Relaxed surfaces of Zr2ZnN (Cmcm)

Miller indices refer to the conventional cell with roughly a = 3.3 Å, b = 17.1 Å, c = 4.5 Å. A slab's termination, or an adsorbate's site, needn't be the most stable one. Unless it was free, the lattice is the bulk crystal's, which may come from another functional.

A (010) slab (2 N, 2 Zn and 4 Zr atoms), relaxed in RPBE:
8
Lattice="3.2993 0 0 0 4.4975 0 0 0 22.3021" pbc="T T F"
Zn 0 1.124 7.52
Zr 1.65 3.373 8.69
N 0 3.373 10.24
Zr 0 1.124 10.453
Zr 1.65 3.373 11.849
N 1.65 1.124 12.062
Zr 0 1.124 13.612
Zn 1.65 3.373 14.782

A (010) slab with OH added as an adsorbate (1 H, 8 N, 1 O, 8 Zn and 16 Zr atoms), relaxed in RPBE with the first 16 atoms held:
34
Lattice="6.5986 4.4975 0 -6.5986 4.4975 0 0 0 22.3021" pbc="T T F"
Zn 0 1.124 6.27
Zn -3.299 5.622 6.27
Zn 0 5.622 6.27
Zn 3.299 5.622 6.27
Zr -4.949 3.373 7.44
Zr -1.65 3.373 7.44
Zr 1.65 3.373 7.44
Zr 4.949 3.373 7.44
N -3.299 3.373 8.99
N 0 3.373 8.99
N 3.299 3.373 8.99
N 0 7.871 8.99
Zr 0 1.124 9.203
Zr -3.299 5.622 9.203
Zr 0 5.622 9.203
Zr 3.299 5.622 9.203
Zr -4.949 3.381 10.595
Zr -1.655 3.373 10.592
Zr 1.649 3.379 10.561
Zr -1.645 7.87 10.591
N 1.649 1.13 10.843
N -1.645 5.623 10.779
N 1.65 5.617 10.834
N 4.945 5.623 10.778
Zr -0.006 1.166 12.384
Zr -0.051 5.599 12.371
Zr 3.351 5.596 12.369
Zr -3.294 5.665 12.384
Zn -1.819 3.392 13.519
Zn -1.487 7.889 13.519
Zn 1.649 3.644 13.582
Zn 1.657 7.601 13.579
O 1.648 1.496 13.954
H 1.649 1.16 14.864

A (010) slab with OH added as an adsorbate (1 H, 8 N, 1 O, 8 Zn and 16 Zr atoms), relaxed in RPBE with the first 16 atoms held:
34
Lattice="6.5986 4.4975 0 -6.5986 4.4975 0 0 0 22.3021" pbc="T T F"
Zn 0 1.124 6.27
Zn -3.299 5.622 6.27
Zn 0 5.622 6.27
Zn 3.299 5.622 6.27
Zr -4.949 3.373 7.44
Zr -1.65 3.373 7.44
Zr 1.65 3.373 7.44
Zr 4.949 3.373 7.44
N -3.299 3.373 8.99
N 0 3.373 8.99
N 3.299 3.373 8.99
N 0 7.871 8.99
Zr 0 1.124 9.203
Zr -3.299 5.622 9.203
Zr 0 5.622 9.203
Zr 3.299 5.622 9.203
Zr -4.949 3.373 10.588
Zr -1.65 3.371 10.571
Zr 1.649 3.373 10.588
Zr 4.949 3.376 10.571
N -1.649 1.124 10.846
N -4.941 5.622 10.777
N -1.65 5.622 10.846
N 1.64 5.622 10.777
Zr 0.014 1.124 12.386
Zr -3.358 5.622 12.378
Zr 0.058 5.622 12.379
Zr 3.285 5.622 12.385
Zn -4.944 3.373 13.518
Zn 1.655 3.373 13.518
Zn -1.656 3.632 13.573
Zn -1.656 7.612 13.573
O -1.651 1.124 13.941
H 4.944 5.622 14.909

A (010) slab with OH added as an adsorbate (1 H, 8 N, 1 O, 8 Zn and 16 Zr atoms), relaxed in RPBE with the first 16 atoms held:
34
Lattice="6.5986 4.4975 0 -6.5986 4.4975 0 0 0 22.3021" pbc="T T F"
Zn 0 1.124 6.27
Zn -3.299 5.622 6.27
Zn 0 5.622 6.27
Zn 3.299 5.622 6.27
Zr -4.949 3.373 7.44
Zr -1.65 3.373 7.44
Zr 1.65 3.373 7.44
Zr 4.949 3.373 7.44
N -3.299 3.373 8.99
N 0 3.373 8.99
N 3.299 3.373 8.99
N 0 7.871 8.99
Zr 0 1.124 9.203
Zr -3.299 5.622 9.203
Zr 0 5.622 9.203
Zr 3.299 5.622 9.203
Zr -4.958 3.383 10.603
Zr -1.641 3.363 10.603
Zr 1.641 3.363 10.603
Zr 4.958 3.383 10.603
N -1.632 1.124 10.799
N 1.632 1.124 10.799
N -1.653 5.622 10.806
N 1.653 5.622 10.806
Zr -3.316 5.622 12.317
Zr 0 5.622 12.328
Zr 3.316 5.622 12.317
Zr 0 1.124 12.533
Zn -4.654 3.28 13.547
Zn 4.654 3.28 13.547
Zn -1.944 3.466 13.547
Zn 1.944 3.466 13.547
O 0 1.124 14.506
H 0 1.124 15.47

A (010) slab (8 N, 8 Zn and 16 Zr atoms), relaxed in RPBE with the first 16 atoms held:
32
Lattice="6.5986 4.4975 0 -6.5986 4.4975 0 0 0 22.3021" pbc="T T F"
Zn 0 1.124 6.27
Zn -3.299 5.622 6.27
Zn 0 5.622 6.27
Zn 3.299 5.622 6.27
Zr -4.949 3.373 7.44
Zr -1.65 3.373 7.44
Zr 1.65 3.373 7.44
Zr 4.949 3.373 7.44
N -3.299 3.373 8.99
N 0 3.373 8.99
N 3.299 3.373 8.99
N 0 7.871 8.99
Zr 0 1.124 9.203
Zr -3.299 5.622 9.203
Zr 0 5.622 9.203
Zr 3.299 5.622 9.203
Zr -4.949 3.373 10.597
Zr -1.648 3.372 10.6
Zr 1.65 3.374 10.596
Zr 4.947 3.372 10.6
N -1.648 1.122 10.81
N 1.65 1.126 10.812
N -1.651 5.62 10.81
N 1.65 5.622 10.811
Zr -0.002 1.125 12.359
Zr -3.298 5.622 12.359
Zr 0 5.616 12.362
Zr 3.299 5.614 12.362
Zn -1.661 3.367 13.538
Zn 1.652 3.377 13.528
Zn -1.644 7.864 13.538
Zn 1.653 7.861 13.522
